Relaxed structures: Pnnm NiSb2(101) on Fm-3m Cu(100)

2 cells of NiSb2(101) on 13 of Cu(100), with [11-1] along [015]; the film is strained by +2.2% and −0.2% in the plane and −0.6% along its normal. The learned potential PET-MAD placed the film on the substrate, for up to three pairs of terminations. DFT then relaxed up to 6 Å on each side of the interface, with the rest of the substrate held and the rest of the film rigid, and the same atoms of each slab alone.

The interface (91 Cu, 16 Ni and 32 Sb atoms), relaxed in r2SCAN+rVV10:
139
Lattice="-7.5718 -5.0479 0 5.0479 -7.5718 0 0 0 35.84" pbc="T T F"
Cu -2.524 -10.097 6.716
Cu 0 -10.097 6.716
Cu -5.048 -7.573 6.716
Cu -2.524 -7.573 6.716
Cu 0 -7.573 6.716
Cu 2.524 -7.573 6.716
Cu -5.048 -5.049 6.716
Cu -2.524 -5.049 6.716
Cu 0 -5.049 6.716
Cu 2.524 -5.049 6.716
Cu -2.524 -2.525 6.716
Cu 0 -2.525 6.716
Cu 0 -0.001 6.716
Cu -1.263 -11.359 8.434
Cu -3.787 -8.835 8.434
Cu -1.263 -8.835 8.434
Cu 1.261 -8.835 8.434
Cu -6.31 -6.311 8.434
Cu -3.787 -6.311 8.434
Cu -1.263 -6.311 8.434
Cu 1.261 -6.311 8.434
Cu 3.785 -6.311 8.434
Cu -3.787 -3.787 8.434
Cu -1.263 -3.787 8.434
Cu 1.261 -3.787 8.434
Cu -1.263 -1.263 8.434
Cu -2.523 -10.095 10.212
Cu 0.001 -10.095 10.212
Cu -5.047 -7.571 10.212
Cu -2.523 -7.571 10.212
Cu 0.001 -7.571 10.212
Cu 2.525 -7.571 10.212
Cu -7.571 -5.047 10.212
Cu -5.047 -5.047 10.212
Cu -2.523 -5.047 10.212
Cu 0.001 -5.047 10.212
Cu 2.525 -5.047 10.212
Cu -2.523 -2.523 10.212
Cu 0.001 -2.523 10.212
Cu -1.262 -11.358 11.966
Cu -3.786 -8.834 11.966
Cu -1.262 -8.834 11.966
Cu 1.262 -8.834 11.966
Cu -6.31 -6.31 11.966
Cu -3.786 -6.31 11.966
Cu -1.262 -6.31 11.966
Cu 1.262 -6.31 11.966
Cu 3.786 -6.31 11.966
Cu -3.786 -3.786 11.966
Cu -1.262 -3.786 11.966
Cu 1.262 -3.786 11.966
Cu -1.262 -1.262 11.966
Cu -2.53 -12.604 13.741
Cu -2.509 -10.097 13.713
Cu 0.022 -10.077 13.743
Cu -5.04 -7.59 13.734
Cu -2.513 -7.566 13.742
Cu -0.017 -5.062 13.732
Cu 2.505 -5.056 13.72
Cu -5.027 -5.027 13.716
Cu -2.54 -2.526 13.739
Cu -0.018 -2.538 13.724
Cu 0.001 -7.57 13.774
Cu 2.508 -7.574 13.754
Cu -2.512 -5.027 13.752
Cu -6.296 -6.305 15.396
Cu -1.191 -11.312 15.502
Cu -3.776 -8.886 15.474
Cu -1.277 -8.863 15.518
Cu -3.766 -6.278 15.472
Cu -1.268 -6.286 15.537
Cu 3.776 -6.26 15.466
Cu 1.208 -3.834 15.482
Cu -1.289 -1.295 15.479
Cu 1.259 -8.832 15.572
Cu 1.259 -6.296 15.563
Cu -3.784 -3.766 15.569
Cu -1.267 -3.769 15.562
Cu -5.079 -7.598 16.997
Cu -7.517 -5.033 16.983
Cu -2.604 -7.675 17.245
Cu -0.083 -7.569 17.251
Cu 2.628 -7.482 17.27
Cu -2.58 -5.014 17.3
Cu 0.042 -2.477 17.345
Cu -2.514 -10.13 17.409
Cu -0.026 -10.124 17.403
Cu -5.046 -5.07 17.407
Cu 0.002 -4.984 17.365
Cu 2.537 -5.015 17.394
Cu -2.478 -2.529 17.363
Sb 1.331 -8.528 19.202
Sb -1.531 -6.385 19.205
Sb 4.689 -7.788 19.357
Sb -5.056 -7.162 19.38
Ni -1.12 -8.884 19.524
Ni 2.674 -6.411 19.727
Ni -3.627 -5.137 19.747
Ni 0.148 -2.587 19.917
Sb -0.62 -11.299 20.213
Sb -3.5 -9.409 20.217
Sb 0.689 -4.985 20.324
Sb -2.255 -3.121 20.359
Sb -0.872 -8.016 22.034
Sb 2.561 -7.298 22.135
Sb -3.744 -6.035 22.148
Sb 0.41 -1.675 22.243
Ni -3.271 -8.482 22.767
Ni 0.504 -5.944 22.778
Ni -5.791 -4.652 22.791
Ni -2.026 -2.166 22.803
Sb -2.848 -10.919 23.412
Sb 0.572 -10.13 23.409
Sb -1.585 -4.624 23.442
Sb 1.866 -3.85 23.442
Sb -2.948 -7.577 25.163
Sb 0.47 -6.886 25.164
Sb -5.84 -5.624 25.164
Sb -1.686 -1.267 25.163
Ni -2.84 -11.861 25.904
Ni 0.96 -9.28 25.909
Ni -5.35 -8.018 25.909
Ni -1.578 -5.551 25.904
Sb -1.511 -9.764 26.328
Sb 2.638 -5.419 26.33
Sb -3.672 -4.157 26.33
Sb -0.249 -3.454 26.328
Sb 2.065 -8.605 28.232
Sb -4.244 -7.343 28.232
Sb -0.818 -6.603 28.226
Sb -7.128 -5.341 28.226
Ni -0.352 -9.101 28.373
Ni 3.454 -6.473 28.375
Ni -2.856 -5.211 28.375
Ni 0.91 -2.791 28.373
Sb -2.691 -9.557 29.244
Sb 1.466 -5.154 29.241
Sb -4.844 -3.892 29.241
Sb -1.429 -3.247 29.244

The strained slab of Pnnm NiSb2(101) alone (16 Ni and 32 Sb atoms), relaxed in r2SCAN+rVV10:
48
Lattice="-7.5718 -5.0479 0 5.0479 -7.5718 0 0 0 23.04" pbc="T T F"
Sb 0.459 -8.237 6.488
Sb 3.875 -7.565 6.488
Sb -5.851 -6.975 6.488
Sb -2.435 -6.303 6.488
Ni -1.888 -8.686 7.282
Ni 1.881 -6.248 7.281
Ni -4.429 -4.986 7.281
Ni -0.626 -2.376 7.282
Sb -1.457 -11.198 7.55
Sb -4.327 -9.143 7.549
Sb -3.065 -2.834 7.549
Sb -0.195 -4.888 7.55
Sb -1.006 -7.948 9.422
Sb 2.41 -7.269 9.421
Sb -3.9 -6.007 9.421
Sb 0.256 -1.639 9.422
Ni -3.446 -8.444 9.992
Ni 0.349 -5.872 9.993
Ni -5.961 -4.611 9.993
Ni -2.184 -2.135 9.992
Sb -2.986 -10.882 10.646
Sb 0.45 -10.11 10.648
Sb -1.724 -4.572 10.646
Sb 1.712 -3.8 10.648
Sb -2.952 -7.565 12.369
Sb 0.466 -6.875 12.37
Sb -5.844 -5.613 12.37
Sb -1.69 -1.255 12.369
Ni -2.844 -11.849 13.111
Ni 0.956 -9.268 13.115
Ni -5.354 -8.007 13.115
Ni -1.582 -5.539 13.111
Sb -1.516 -9.753 13.534
Sb 2.634 -5.408 13.537
Sb -3.676 -4.146 13.537
Sb -0.254 -3.443 13.534
Sb 2.061 -8.594 15.438
Sb -4.249 -7.332 15.438
Sb -0.822 -6.592 15.432
Sb -7.132 -5.33 15.432
Ni -0.356 -9.09 15.579
Ni 3.45 -6.462 15.581
Ni -2.86 -5.2 15.581
Ni 0.906 -2.78 15.579
Sb 1.462 -5.143 16.447
Sb -4.848 -3.881 16.447
Sb -2.695 -9.546 16.451
Sb -1.433 -3.236 16.451
